Relaxed structures from a DFT study of these cases:
- atomic B on the Al/Sc-terminated Al3Sc(111) surface; 1.1 B atoms/nm²
- subsurface interstitial B under the Al/Sc-terminated Al3Sc(111) surface; 1.1 B atoms/nm²
- inward diffusion of B at the Al/Sc-terminated Al3Sc(111) surface; 1.1 B atoms/nm²
- outward diffusion of B at the Al/Sc-terminated Al3Sc(111) surface; 1.1 B atoms/nm²
- the transition state for diffusion of B into the Al/Sc-terminated Al3Sc(111) surface; 1.1 B atoms/nm²

They can include metastable forms, forms that only their symmetry keeps from distorting, and reference structures, such as a clean host or a free molecule. Many lattices were held, and may come from another functional. Learned potentials proposed many of the starting structures, and made any amorphous part.

A slab (54 Al, 1 B and 18 Sc atoms), relaxed in rev-vdW-DF2 with the first 24 atoms held:
73
Lattice="10.0212 0 0 -5.0106 8.6786 0 0 0 25.3" pbc="T T F"
Sc 3.34 0 5.5
Al 8.351 0 5.5
Al 0.835 1.446 5.5
Al 5.846 1.446 5.5
Sc -1.67 2.893 5.5
Al 3.34 2.893 5.5
Al 0.835 4.339 5.5
Al 5.846 4.339 5.5
Al -1.67 5.786 5.5
Sc 3.34 5.786 5.5
Al -4.176 7.232 5.5
Al 0.835 7.232 5.5
Al 1.67 0 7.862
Sc 6.681 0 7.862
Al -0.835 1.446 7.862
Al 4.176 1.446 7.862
Sc 1.67 2.893 7.862
Al 6.681 2.893 7.862
Al -0.835 4.339 7.862
Al 4.175 4.339 7.862
Sc -3.34 5.786 7.862
Al 1.67 5.786 7.862
Al -0.835 7.232 7.862
Al 4.175 7.232 7.862
Sc 0.004 0.002 10.236
Al 5.015 0.004 10.234
Al 2.506 1.452 10.234
Al 7.517 1.453 10.231
Al 0.005 2.896 10.235
Sc 5.013 2.897 10.239
Al 2.511 4.343 10.231
Al -2.51 4.355 10.248
Sc 0 5.791 10.236
Al 5.027 5.79 10.249
Al -2.507 7.23 10.244
Al 2.505 7.238 10.235
Sc 3.349 0.015 12.612
Al 0.833 1.44 12.601
Al 5.853 1.456 12.597
Sc -1.663 2.89 12.613
Al 3.345 2.903 12.597
Al 0.829 4.345 12.599
Al 5.854 4.353 12.632
Al -1.688 5.792 12.622
Sc 3.334 5.791 12.612
Al -4.161 7.22 12.621
Al 0.831 7.227 12.601
Al 3.348 8.676 12.598
Sc 6.688 0.005 14.907
Sc 1.671 2.902 14.907
Al 1.702 0.023 14.992
Al -0.835 1.456 15.025
Al 4.178 1.452 15.034
Al 6.707 2.884 14.993
Al -0.83 4.316 14.996
Al 4.155 4.358 14.993
Al 1.678 5.791 15.024
Al 4.152 7.226 14.996
Al -0.832 7.272 14.991
Sc -3.335 5.796 15.097
Sc 5.068 2.993 17.329
Sc -0.107 5.792 17.306
Sc -4.952 8.59 17.306
Al -2.313 4.013 17.444
Al 4.632 5.79 17.441
Al 5.083 0.084 17.5
Al 2.542 1.552 17.501
Al 0.059 2.818 17.496
Al 2.41 7.244 17.496
Al -2.299 7.591 17.477
Al 7.561 1.366 17.554
Al 2.414 4.339 17.554
B -3.329 5.806 17.738

A slab (54 Al, 1 B and 18 Sc atoms), relaxed in rev-vdW-DF2 with the first 24 atoms held:
73
Lattice="10.0212 0 0 -5.0106 8.6786 0 0 0 25.3" pbc="T T F"
Sc 3.34 0 5.5
Al 8.351 0 5.5
Al 0.835 1.446 5.5
Al 5.846 1.446 5.5
Sc -1.67 2.893 5.5
Al 3.34 2.893 5.5
Al 0.835 4.339 5.5
Al 5.846 4.339 5.5
Al -1.67 5.786 5.5
Sc 3.34 5.786 5.5
Al -4.176 7.232 5.5
Al 0.835 7.232 5.5
Al 1.67 0 7.862
Sc 6.681 0 7.862
Al -0.835 1.446 7.862
Al 4.176 1.446 7.862
Sc 1.67 2.893 7.862
Al 6.681 2.893 7.862
Al -0.835 4.339 7.862
Al 4.175 4.339 7.862
Sc -3.34 5.786 7.862
Al 1.67 5.786 7.862
Al -0.835 7.232 7.862
Al 4.175 7.232 7.862
Al 5.019 0.001 10.243
Al 2.509 1.446 10.234
Al 7.52 1.445 10.244
Al -0.002 2.896 10.234
Sc 5.021 2.894 10.232
Al -2.508 4.346 10.243
Al 2.508 4.344 10.229
Sc -0.004 5.795 10.232
Al 5.019 5.784 10.242
Al -2.508 7.235 10.244
Al 2.5 7.238 10.242
Sc 5.009 8.675 10.24
Sc 3.334 0.014 12.641
Al 0.831 1.439 12.59
Al 5.864 1.442 12.616
Sc -1.655 2.894 12.641
Al 3.368 2.89 12.562
Al 5.856 4.335 12.619
Al 0.82 4.361 12.562
Al -1.683 5.799 12.616
Sc 3.335 5.776 12.623
Al 0.827 7.239 12.619
Al 5.827 7.238 12.622
Al 3.355 8.665 12.622
Sc 1.714 2.969 14.841
Al 4.203 1.44 15
Al 9.161 1.429 15.042
Al -0.854 4.36 15.001
Al 4.183 4.364 15.025
Al 1.689 5.804 15.025
Sc 6.67 5.783 14.965
Al -3.343 8.648 15.042
Sc 1.674 8.668 14.965
Al 6.741 2.88 15.052
Al 4.15 7.188 15.052
Al -0.876 7.278 15.052
B 0.844 1.461 16.324
Sc 5.004 2.872 17.303
Sc -0.014 5.769 17.303
Al 2.585 1.464 17.524
Al -0.022 2.971 17.523
Al 7.517 4.279 17.496
Al 4.963 5.699 17.519
Al 2.455 7.148 17.519
Sc 4.926 8.53 17.518
Al -0.052 8.648 17.496
Al 7.444 1.405 17.633
Al 2.497 4.322 17.573
Al -2.504 7.147 17.634

A slab (54 Al, 1 B and 18 Sc atoms), relaxed in rev-vdW-DF2 with the first 24 atoms held:
73
Lattice="10.0212 0 0 -5.0106 8.6786 0 0 0 25.3" pbc="T T F"
Sc 3.34 0 5.5
Al 8.351 0 5.5
Al 0.835 1.446 5.5
Al 5.846 1.446 5.5
Sc -1.67 2.893 5.5
Al 3.34 2.893 5.5
Al 0.835 4.339 5.5
Al 5.846 4.339 5.5
Al -1.67 5.786 5.5
Sc 3.34 5.786 5.5
Al -4.176 7.232 5.5
Al 0.835 7.232 5.5
Al 1.67 0 7.862
Sc 6.681 0 7.862
Al -0.835 1.446 7.862
Al 4.176 1.446 7.862
Sc 1.67 2.893 7.862
Al 6.681 2.893 7.862
Al -0.835 4.339 7.862
Al 4.175 4.339 7.862
Sc -3.34 5.786 7.862
Al 1.67 5.786 7.862
Al -0.835 7.232 7.862
Al 4.175 7.232 7.862
Al -0.01 2.888 10.237
Sc 5.007 2.892 10.25
Al 7.517 4.328 10.237
Al 2.535 4.359 10.202
Sc 0.008 5.799 10.21
Al -2.503 7.268 10.202
Sc -5.01 8.676 10.25
Al 5.029 0.01 10.253
Al 2.491 1.47 10.259
Al 7.523 1.459 10.265
Al 5.038 5.785 10.259
Al 2.504 7.253 10.253
Al 0.937 4.256 12.454
Al -1.793 5.832 12.454
Sc 3.322 0.017 12.616
Al 5.856 1.426 12.634
Al 3.333 2.877 12.647
Sc 3.364 5.779 12.616
Al 0.812 7.192 12.629
Al 5.836 7.218 12.647
Al 3.317 8.677 12.634
Al 0.801 1.408 12.662
Sc -1.655 2.92 12.722
Al 5.83 4.291 12.662
Al -0.526 4.874 14.477
Al 4.087 1.428 15.047
Sc 1.509 2.925 14.996
Sc -3.232 5.662 14.996
Al 4.203 7.147 15.047
Sc 1.628 8.606 14.971
Al 4.173 4.282 15.057
Al 1.857 5.779 15.078
Al -0.935 7.391 15.077
Al -3.39 8.648 15.057
Al 9.088 1.389 15.154
Al 6.679 2.779 15.154
B -1.303 3.53 15.831
Sc -0.135 5.553 17.107
Sc 4.892 2.752 17.398
Sc 4.948 8.506 17.398
Al 2.419 1.308 17.532
Al 4.934 5.642 17.532
Al 2.421 7.057 17.539
Al -0.11 8.518 17.539
Al 7.417 1.275 17.597
Al -0.144 2.695 17.63
Al 7.417 4.115 17.631
Al 2.406 4.223 17.594
Al -2.556 7.089 17.594

A slab (54 Al, 1 B and 18 Sc atoms), relaxed in rev-vdW-DF2 with the first 24 atoms held:
73
Lattice="10.0212 0 0 -5.0106 8.6786 0 0 0 25.3" pbc="T T F"
Sc 3.34 0 5.5
Al 8.351 0 5.5
Al 0.835 1.446 5.5
Al 5.846 1.446 5.5
Sc -1.67 2.893 5.5
Al 3.34 2.893 5.5
Al 0.835 4.339 5.5
Al 5.846 4.339 5.5
Al -1.67 5.786 5.5
Sc 3.34 5.786 5.5
Al -4.176 7.232 5.5
Al 0.835 7.232 5.5
Al 1.67 0 7.862
Sc 6.681 0 7.862
Al -0.835 1.446 7.862
Al 4.176 1.446 7.862
Sc 1.67 2.893 7.862
Al 6.681 2.893 7.862
Al -0.835 4.339 7.862
Al 4.175 4.339 7.862
Sc -3.34 5.786 7.862
Al 1.67 5.786 7.862
Al -0.835 7.232 7.862
Al 4.175 7.232 7.862
Al -0.005 2.886 10.248
Sc 5.003 2.909 10.248
Al -2.503 4.346 10.247
Al 2.496 4.325 10.209
Sc 0.01 5.786 10.248
Al 5.042 5.79 10.213
Al -2.485 7.244 10.248
Al 2.506 7.236 10.209
Sc -5.007 8.675 10.246
Al 5.039 0.013 10.265
Al 7.499 1.44 10.257
Al 2.503 1.452 10.25
Sc 3.392 5.711 12.548
Al 8.349 0.051 12.611
Al 5.831 1.48 12.645
Sc -1.675 2.917 12.645
Al 3.335 2.876 12.619
Al 0.824 4.321 12.602
Al 5.865 4.329 12.626
Al -1.651 5.804 12.648
Al -4.151 7.235 12.603
Al 0.789 7.254 12.628
Sc 3.33 0.02 12.651
Al 0.809 1.436 12.651
B 2.479 7.291 13.859
Al 1.639 0.044 15.031
Sc 1.65 2.939 14.96
Al 6.691 2.977 15.046
Al -0.852 4.393 15.039
Al 4.155 4.365 15.032
Sc 6.651 5.824 14.958
Al 4.098 1.484 15.058
Al -0.869 1.57 15.098
Al 1.664 5.805 15.101
Al -0.923 7.319 15.094
Al 4.171 7.256 15.098
Sc 6.594 0.145 15.195
Sc 5 2.923 17.322
Sc -0.036 0.069 17.352
Sc -0.032 5.86 17.356
Al 2.482 1.494 17.535
Al -0.024 2.966 17.527
Al -2.525 4.387 17.52
Al 2.494 4.425 17.547
Al 4.953 5.843 17.509
Al 4.897 0.045 17.648
Al -2.552 7.292 17.564
Al 7.542 1.562 17.681
Al 2.494 7.268 17.661

A slab (54 Al, 1 B and 18 Sc atoms), relaxed in rev-vdW-DF2 with the first 24 atoms held:
73
Lattice="10.0212 0 0 -5.0106 8.6786 0 0 0 25.3" pbc="T T F"
Sc 3.34 0 5.5
Al 8.351 0 5.5
Al 0.835 1.446 5.5
Al 5.846 1.446 5.5
Sc -1.67 2.893 5.5
Al 3.34 2.893 5.5
Al 0.835 4.339 5.5
Al 5.846 4.339 5.5
Al -1.67 5.786 5.5
Sc 3.34 5.786 5.5
Al -4.176 7.232 5.5
Al 0.835 7.232 5.5
Al 1.67 0 7.862
Sc 6.681 0 7.862
Al -0.835 1.446 7.862
Al 4.176 1.446 7.862
Sc 1.67 2.893 7.862
Al 6.681 2.893 7.862
Al -0.835 4.339 7.862
Al 4.175 4.339 7.862
Sc -3.34 5.786 7.862
Al 1.67 5.786 7.862
Al -0.835 7.232 7.862
Al 4.175 7.232 7.862
Al 7.623 1.531 10.111
Al -0.121 8.634 10.105
Sc 0.022 0.012 10.241
Sc -0.02 5.778 10.237
Al 2.485 1.511 10.283
Al 0.007 2.922 10.274
Sc 5.022 2.878 10.345
Al 2.511 4.37 10.263
Al 7.476 4.388 10.283
Al 4.991 5.796 10.268
Al -2.525 7.253 10.272
Al 2.479 7.281 10.264
Al 6.143 0.924 12.104
Al 0.748 4.366 12.645
Al 8.495 0.026 12.66
Sc 3.416 0.154 12.663
Al 0.819 1.536 12.663
Sc 8.179 2.9 12.665
Al 5.731 4.436 12.746
Al -1.745 5.843 12.658
Sc 3.287 5.881 12.668
Al 0.737 7.114 12.669
Al -4.16 7.322 12.652
Al 3.307 3.039 12.752
B 5.357 2.3 13.38
Sc 6.54 0.243 14.784
Sc 1.542 3.061 15.049
Al 1.631 0.177 15.057
Al 9.056 1.622 15.074
Al 4.061 1.672 15.128
Al 6.543 3.103 15.126
Al -0.972 4.456 15.063
Al 4.04 4.566 15.147
Sc -3.425 5.98 15.057
Al 1.593 5.96 15.072
Al -0.928 7.438 15.078
Al 4.059 7.386 15.081
Sc -0.096 0.196 17.347
Sc -0.12 5.967 17.35
Al 4.914 0.206 17.523
Al 7.389 1.633 17.547
Sc 4.881 3.121 17.463
Al 2.388 7.443 17.523
Al 2.4 1.62 17.579
Al -0.153 3.083 17.561
Al -2.599 4.513 17.595
Al 2.378 4.575 17.605
Al 4.872 6.018 17.575
Al -2.589 7.464 17.6

A slab (54 Al, 1 B and 18 Sc atoms), relaxed in rev-vdW-DF2 with the first 24 atoms held:
73
Lattice="10.0212 0 0 -5.0106 8.6786 0 0 0 25.3" pbc="T T F"
Sc 3.34 0 5.5
Al 8.351 0 5.5
Al 0.835 1.446 5.5
Al 5.846 1.446 5.5
Sc -1.67 2.893 5.5
Al 3.34 2.893 5.5
Al 0.835 4.339 5.5
Al 5.846 4.339 5.5
Al -1.67 5.786 5.5
Sc 3.34 5.786 5.5
Al -4.176 7.232 5.5
Al 0.835 7.232 5.5
Al 1.67 0 7.862
Sc 6.681 0 7.862
Al -0.835 1.446 7.862
Al 4.176 1.446 7.862
Sc 1.67 2.893 7.862
Al 6.681 2.893 7.862
Al -0.835 4.339 7.862
Al 4.175 4.339 7.862
Sc -3.34 5.786 7.862
Al 1.67 5.786 7.862
Al -0.835 7.232 7.862
Al 4.175 7.232 7.862
Sc 0.003 0.005 10.24
Al 5.015 0.004 10.235
Al 2.501 1.461 10.248
Al 7.521 1.451 10.23
Al 0.014 2.897 10.248
Sc 5.01 2.897 10.237
Al -2.505 4.345 10.235
Al 2.504 4.338 10.244
Sc 0.004 5.788 10.238
Al 5.014 5.789 10.234
Al -2.505 7.239 10.23
Al 2.506 7.238 10.234
Al 8.354 0.01 12.596
Al 5.839 1.449 12.597
Al 0.844 1.462 12.63
Al 3.321 2.899 12.623
Sc 8.342 2.897 12.613
Al 0.848 4.327 12.623
Al 5.839 4.334 12.603
Al -1.666 5.783 12.597
Sc 3.349 5.802 12.613
Al -4.169 7.24 12.596
Al 0.832 7.225 12.603
Sc -1.664 8.674 12.613
Sc 6.679 0.009 14.906
Sc -3.335 5.79 14.906
Al 4.181 1.425 14.994
Al 9.164 1.464 14.99
Al 6.684 2.896 15.025
Al -0.86 4.335 14.993
Al 4.177 4.379 14.992
Al 1.701 5.809 14.992
Al -0.837 7.238 15.026
Al 4.177 7.237 15.034
Al -3.318 8.67 14.991
Sc 1.673 2.902 15.095
Sc 0.051 0.092 17.326
Sc 4.897 2.897 17.309
Sc 0.058 5.691 17.309
Al 2.69 1.122 17.428
Al -0.376 2.892 17.429
Al 7.42 4.347 17.497
Al 2.712 4.702 17.48
Al 5.086 5.868 17.494
Al 2.536 7.341 17.494
Al 0.052 8.601 17.497
Al 7.42 1.445 17.563
Al -2.461 7.15 17.562
B 1.684 2.92 17.744

A slab (54 Al, 1 B and 18 Sc atoms), relaxed in rev-vdW-DF2 with the first 24 atoms held:
73
Lattice="10.0212 0 0 -5.0106 8.6786 0 0 0 25.3" pbc="T T F"
Sc 3.34 0 5.5
Al 8.351 0 5.5
Al 0.835 1.446 5.5
Al 5.846 1.446 5.5
Sc -1.67 2.893 5.5
Al 3.34 2.893 5.5
Al 0.835 4.339 5.5
Al 5.846 4.339 5.5
Al -1.67 5.786 5.5
Sc 3.34 5.786 5.5
Al -4.176 7.232 5.5
Al 0.835 7.232 5.5
Al 1.67 0 7.862
Sc 6.681 0 7.862
Al -0.835 1.446 7.862
Al 4.176 1.446 7.862
Sc 1.67 2.893 7.862
Al 6.681 2.893 7.862
Al -0.835 4.339 7.862
Al 4.175 4.339 7.862
Sc -3.34 5.786 7.862
Al 1.67 5.786 7.862
Al -0.835 7.232 7.862
Al 4.175 7.232 7.862
Sc 0.004 0.006 10.244
Al 5.015 0.002 10.236
Al 7.518 1.449 10.233
Sc 5.005 2.897 10.242
Al -2.505 4.344 10.236
Al 2.501 4.331 10.24
Sc 0.006 5.783 10.243
Al 5.017 5.79 10.224
Al -2.503 7.235 10.233
Al 2.506 7.239 10.223
Al 2.501 1.458 10.253
Al 0.012 2.895 10.253
Al 8.354 0.012 12.592
Al 0.848 1.468 12.648
Al 5.83 1.453 12.607
Al 3.317 2.895 12.641
Sc 8.336 2.896 12.617
Al 0.849 4.32 12.641
Al 5.842 4.338 12.596
Al -1.657 5.776 12.607
Sc 3.351 5.804 12.576
Al -4.167 7.242 12.592
Al 0.836 7.229 12.596
Sc -1.66 8.667 12.617
Sc 6.686 0.002 14.905
Sc -3.341 5.792 14.905
Al 4.163 1.393 15.012
Al 9.159 1.464 15.001
Al 6.649 2.892 15.041
Al -0.875 4.302 15.013
Al 4.151 4.402 14.976
Al 1.737 5.796 14.976
Al -0.82 7.204 15.041
Al 4.182 7.244 14.952
Al -3.312 8.664 15.001
Sc 1.691 2.928 15.145
B 2.747 4.758 16.79
Sc 4.773 2.912 17.295
Sc 0.136 5.589 17.295
Sc 4.995 8.651 17.296
Al 4.88 5.778 17.375
Al 2.565 7.115 17.376
Al 2.61 1.095 17.493
Al 7.377 1.424 17.517
Al -0.357 2.807 17.493
Al 7.36 4.32 17.495
Al -2.454 7.101 17.515
Al 0.062 8.535 17.495
Al 2.019 3.497 18.355

A slab (54 Al, 1 B and 18 Sc atoms), relaxed in rev-vdW-DF2 with the first 24 atoms held:
73
Lattice="10.0212 0 0 -5.0106 8.6786 0 0 0 25.3" pbc="T T F"
Sc 3.34 0 5.5
Al 8.351 0 5.5
Al 0.835 1.446 5.5
Al 5.846 1.446 5.5
Sc -1.67 2.893 5.5
Al 3.34 2.893 5.5
Al 0.835 4.339 5.5
Al 5.846 4.339 5.5
Al -1.67 5.786 5.5
Sc 3.34 5.786 5.5
Al -4.176 7.232 5.5
Al 0.835 7.232 5.5
Al 1.67 0 7.862
Sc 6.681 0 7.862
Al -0.835 1.446 7.862
Al 4.176 1.446 7.862
Sc 1.67 2.893 7.862
Al 6.681 2.893 7.862
Al -0.835 4.339 7.862
Al 4.175 4.339 7.862
Sc -3.34 5.786 7.862
Al 1.67 5.786 7.862
Al -0.835 7.232 7.862
Al 4.175 7.232 7.862
Sc 0.009 0.018 10.235
Al 7.522 1.438 10.233
Al 2.504 1.465 10.236
Al 0.015 2.899 10.233
Sc 5.021 2.876 10.232
Al 7.514 4.338 10.22
Sc -0.015 5.79 10.221
Al -2.509 7.241 10.219
Al 0.012 8.676 10.235
Al 2.514 4.362 10.27
Al 4.992 5.787 10.266
Al 2.515 7.219 10.273
Sc 3.354 0.01 12.587
Al 8.361 0.006 12.594
Al 5.869 1.422 12.649
Al 0.859 1.471 12.647
Sc -1.655 2.887 12.583
Al 3.341 2.89 12.585
Al 5.884 4.338 12.567
Al 0.799 4.392 12.619
Al -1.696 5.786 12.574
Al -4.143 7.234 12.57
Al 0.795 7.18 12.625
Sc 3.298 5.79 12.813
B 1.045 5.775 14.531
Al 4.443 4.086 14.827
Al -0.819 4.376 14.923
Al -0.813 7.198 14.914
Al 4.443 7.479 14.851
Al 1.809 0.088 15.032
Al 4.255 1.363 15.046
Al -0.754 1.541 15.036
Al 6.817 2.819 15.024
Sc 1.77 3.11 14.986
Sc -3.306 5.788 14.95
Sc 1.768 8.478 14.993
Al 2.765 5.778 15.81
Sc 0.234 5.8 17.094
Sc 0.091 0.008 17.314
Sc 5.091 2.914 17.3
Al -2.365 4.343 17.436
Al 2.606 1.43 17.508
Al 7.621 1.493 17.52
Al 0.074 2.921 17.488
Al -2.361 7.257 17.485
Al 0.066 8.666 17.476
Al 5.108 5.808 17.665
Al 2.583 4.245 18.012
Al 2.588 7.359 17.98

A slab (54 Al, 1 B and 18 Sc atoms), relaxed in rev-vdW-DF2 with the first 24 atoms held:
73
Lattice="10.0212 0 0 -5.0106 8.6786 0 0 0 25.3" pbc="T T F"
Sc 3.34 0 5.5
Al 8.351 0 5.5
Al 0.835 1.446 5.5
Al 5.846 1.446 5.5
Sc -1.67 2.893 5.5
Al 3.34 2.893 5.5
Al 0.835 4.339 5.5
Al 5.846 4.339 5.5
Al -1.67 5.786 5.5
Sc 3.34 5.786 5.5
Al -4.176 7.232 5.5
Al 0.835 7.232 5.5
Al 1.67 0 7.862
Sc 6.681 0 7.862
Al -0.835 1.446 7.862
Al 4.176 1.446 7.862
Sc 1.67 2.893 7.862
Al 6.681 2.893 7.862
Al -0.835 4.339 7.862
Al 4.175 4.339 7.862
Sc -3.34 5.786 7.862
Al 1.67 5.786 7.862
Al -0.835 7.232 7.862
Al 4.175 7.232 7.862
Al 5.02 0.005 10.246
Sc 10.017 -0.001 10.233
Al 7.517 1.448 10.241
Al 2.505 1.451 10.233
Al 0.003 2.895 10.236
Sc 5.023 2.9 10.231
Al 2.512 4.35 10.231
Al -2.504 4.351 10.249
Sc 0 5.792 10.238
Al 5.019 5.789 10.246
Al -2.506 7.238 10.24
Al 2.5 7.238 10.248
Sc 3.332 0.02 12.63
Al 0.818 1.424 12.576
Al 5.855 1.449 12.612
Sc -1.652 2.9 12.642
Al 3.368 2.903 12.563
Al 0.837 4.346 12.581
Al 5.861 4.344 12.621
Al -1.657 5.804 12.622
Sc 3.336 5.783 12.641
Al 0.812 7.227 12.631
Al 5.844 7.228 12.611
Al 3.324 8.673 12.613
Sc 1.713 2.833 14.841
Sc 6.665 0.014 14.971
Al 4.181 1.438 15.026
Al 9.173 1.441 15.002
Al 4.196 4.36 14.995
Sc -3.335 5.809 14.965
Al -3.322 8.673 15.027
Al 6.746 2.915 15.06
Al -0.858 4.373 15.057
Al 1.677 5.828 15.052
Al 4.14 7.202 15.064
Al -0.87 7.297 15.055
B 0.846 4.343 16.329
Sc -0.014 0.034 17.311
Sc 5.004 2.932 17.299
Al 4.946 0.1 17.512
Al 2.489 1.486 17.538
Al 7.515 1.519 17.543
Al -0.021 2.821 17.508
Al 2.589 4.338 17.526
Al 4.961 5.837 17.491
Sc -0.084 5.955 17.513
Al 7.442 4.402 17.596
Al -2.547 7.34 17.574
Al 2.51 7.332 17.594

A slab (54 Al, 1 B and 18 Sc atoms), relaxed in rev-vdW-DF2 with the first 24 atoms held:
73
Lattice="10.0212 0 0 -5.0106 8.6786 0 0 0 25.3" pbc="T T F"
Sc 3.34 0 5.5
Al 8.351 0 5.5
Al 0.835 1.446 5.5
Al 5.846 1.446 5.5
Sc -1.67 2.893 5.5
Al 3.34 2.893 5.5
Al 0.835 4.339 5.5
Al 5.846 4.339 5.5
Al -1.67 5.786 5.5
Sc 3.34 5.786 5.5
Al -4.176 7.232 5.5
Al 0.835 7.232 5.5
Al 1.67 0 7.862
Sc 6.681 0 7.862
Al -0.835 1.446 7.862
Al 4.176 1.446 7.862
Sc 1.67 2.893 7.862
Al 6.681 2.893 7.862
Al -0.835 4.339 7.862
Al 4.175 4.339 7.862
Sc -3.34 5.786 7.862
Al 1.67 5.786 7.862
Al -0.835 7.232 7.862
Al 4.175 7.232 7.862
Al 5.012 0.005 10.222
Al 2.496 1.451 10.234
Sc 4.992 2.898 10.235
Al 2.497 4.338 10.234
Sc 0.008 5.801 10.22
Al 5.02 5.78 10.234
Al -2.502 7.225 10.234
Al 2.509 7.236 10.222
Sc -4.997 8.665 10.235
Al 7.53 1.471 10.261
Al -0.014 2.901 10.276
Al -2.491 4.332 10.277
Al 0.836 1.438 12.595
Al 5.833 1.415 12.564
Al 3.3 2.886 12.647
Al 5.839 4.336 12.596
Al 0.808 4.398 12.621
Al -1.605 5.791 12.621
Sc 3.344 5.772 12.587
Al 5.86 7.195 12.647
Al 0.847 7.253 12.576
Sc -1.684 8.675 12.587
Al 3.32 8.651 12.563
Sc -1.647 2.932 12.811
B -0.527 4.872 14.529
Al 9.276 1.09 14.839
Al 6.328 2.793 14.84
Al 1.629 5.786 14.917
Al -0.813 7.197 14.917
Al 4.03 1.374 15.039
Sc 1.437 2.913 14.988
Al 4.06 4.311 15.036
Sc -3.205 5.594 14.988
Al 4.186 7.07 15.039
Al -3.307 8.564 15.036
Sc 1.657 8.655 14.954
Al -1.383 3.388 15.813
Sc -0.122 5.574 17.088
Sc 4.97 2.816 17.31
Sc 4.964 8.605 17.31
Al 2.475 1.337 17.496
Al 2.45 4.289 17.511
Al 4.931 5.705 17.496
Al 2.442 7.101 17.456
Al -2.521 7.159 17.511
Al -0.081 8.558 17.457
Al 7.472 1.372 17.706
Al 0.079 2.761 17.984
Al 7.363 4.341 17.983
